Relaxed structures: I41/amd YSi2(103) on R-3m As(0001)

2 cells of YSi2(103) on 6 of As(0001), with [010] along [1-210]; the film is strained by +4.0% and −4.7% in the plane and +1.1% along its normal. The learned potential PET-MAD placed the film on the substrate, for up to three pairs of terminations. DFT then relaxed up to 6 Å on each side of the interface, with the rest of the substrate held and the rest of the film rigid, and the same atoms of each slab alone.

The interface (48 As, 32 Si and 16 Y atoms), relaxed in r2SCAN+rVV10:
96
Lattice="-7.5307 0 0 1.8827 -9.7827 0 0 0 40.32" pbc="T T F"
As -5.643 -9.78 7.277
As -1.878 -9.78 7.277
As -3.76 -6.519 7.277
As 0.005 -6.519 7.277
As -5.643 -3.258 7.277
As -1.878 -3.258 7.277
As -3.761 -8.693 8.57
As 0.004 -8.693 8.57
As -5.644 -5.432 8.57
As -1.879 -5.432 8.57
As -3.761 -2.171 8.57
As 0.004 -2.171 8.57
As -5.647 -7.609 10.868
As -1.882 -7.609 10.868
As -3.765 -4.348 10.868
As 0.001 -4.348 10.868
As -5.647 -1.087 10.868
As -1.882 -1.087 10.868
As -3.765 -6.522 12.148
As 0 -6.522 12.148
As -5.648 -3.261 12.148
As -1.883 -3.261 12.148
As -3.765 0 12.148
As 0 0 12.148
As -3.765 -8.696 14.44
As 0 -8.696 14.44
As -5.648 -5.435 14.44
As -1.883 -5.435 14.44
As -3.765 -2.174 14.44
As 0 -2.174 14.44
As -3.77 -4.333 15.726
As -0.005 -4.333 15.725
As -5.645 -1.058 15.735
As -1.88 -1.058 15.735
As -5.65 -7.631 15.755
As -1.884 -7.631 15.755
As -3.769 -0.382 17.947
As -0.004 -0.381 17.947
As -3.764 -6.663 18.22
As 0.002 -6.663 18.22
As -5.651 -3.665 18.85
As -1.885 -3.666 18.853
As -3.769 -8.998 19.058
As -0.004 -8.998 19.058
As -5.645 -5.976 19.745
As -1.88 -5.978 19.745
As -3.769 -2.881 20.269
As -0.001 -2.881 20.269
Si -3.769 -8.704 21.575
Si -0.002 -8.704 21.575
Si -3.76 -4.411 22.19
Si 0.005 -4.411 22.19
Y -3.762 -1.026 22.536
Y 0.003 -1.027 22.536
Y -5.644 -6.746 22.857
Y -1.878 -6.746 22.857
Si -5.644 -3.345 23.16
Si -1.879 -3.345 23.161
Si -3.762 -9.004 23.93
Si 0.004 -9.004 23.93
Si -5.649 -1.477 24.694
Si -1.884 -1.477 24.694
Si -3.768 -7.032 25.264
Si -0.002 -7.032 25.264
Y -3.766 -3.75 25.493
Y -0.001 -3.75 25.494
Y -5.652 -9.305 26.24
Y -1.887 -9.305 26.24
Si -5.649 -5.989 26.18
Si -1.884 -5.989 26.18
Si -5.654 -1.903 26.987
Si -1.889 -1.903 26.987
Si -5.654 -4.162 27.761
Si -1.889 -4.162 27.761
Y -3.773 -6.485 28.465
Y -0.008 -6.485 28.465
Si -5.654 -0.087 28.513
Si -1.889 -0.087 28.513
Si -5.653 -8.716 29.253
Si -1.888 -8.716 29.253
Y -3.773 -2.296 29.287
Y -0.007 -2.296 29.287
Si -5.656 -4.594 30.035
Si -1.89 -4.594 30.035
Si -5.658 -6.92 30.783
Si -1.893 -6.92 30.783
Y -3.775 -9.252 31.59
Y -0.009 -9.252 31.59
Si -5.655 -2.866 31.719
Si -1.89 -2.866 31.719
Y -3.774 -5.149 32.239
Y -0.008 -5.149 32.239
Si -3.772 -1.718 32.448
Si -0.007 -1.718 32.448
Si -5.656 -7.321 33.051
Si -1.891 -7.321 33.051

The strained slab of I41/amd YSi2(103) alone (32 Si and 16 Y atoms), relaxed in r2SCAN+rVV10:
48
Lattice="-7.5307 0 0 1.8827 -9.7827 0 0 0 25.6" pbc="T T F"
Si -3.743 -8.541 7.161
Si 0.022 -8.541 7.161
Si -3.742 -4.341 7.702
Si 0.024 -4.341 7.702
Y -3.743 -0.933 7.947
Y 0.022 -0.933 7.947
Si -5.625 -3.208 8.417
Si -1.86 -3.208 8.417
Y -5.617 -6.565 8.599
Y -1.851 -6.565 8.599
Si -3.738 -8.98 9.407
Si 0.027 -8.98 9.407
Si -5.633 -1.51 10.114
Si -1.868 -1.51 10.114
Si -3.744 -7.128 10.886
Si 0.021 -7.128 10.886
Y -3.746 -3.731 10.88
Y 0.02 -3.731 10.88
Si -5.627 -5.934 11.626
Si -1.861 -5.934 11.626
Y -5.634 -9.38 11.694
Y -1.868 -9.38 11.694
Si -5.635 -1.887 12.426
Si -1.87 -1.887 12.426
Si -5.636 -4.146 13.199
Si -1.87 -4.146 13.199
Y -3.754 -6.468 13.904
Y 0.011 -6.468 13.904
Si -5.635 -0.07 13.951
Si -1.87 -0.07 13.951
Si -5.634 -8.7 14.691
Si -1.869 -8.7 14.691
Y -3.754 -2.279 14.725
Y 0.012 -2.279 14.725
Si -5.637 -4.578 15.473
Si -1.872 -4.578 15.473
Si -5.639 -6.904 16.221
Si -1.874 -6.904 16.221
Y -3.756 -9.235 17.028
Y 0.009 -9.235 17.028
Si -5.637 -2.85 17.158
Si -1.871 -2.85 17.158
Y -3.755 -5.133 17.677
Y 0.01 -5.133 17.677
Si -3.754 -1.702 17.886
Si 0.012 -1.702 17.886
Si -5.637 -7.304 18.49
Si -1.872 -7.304 18.49
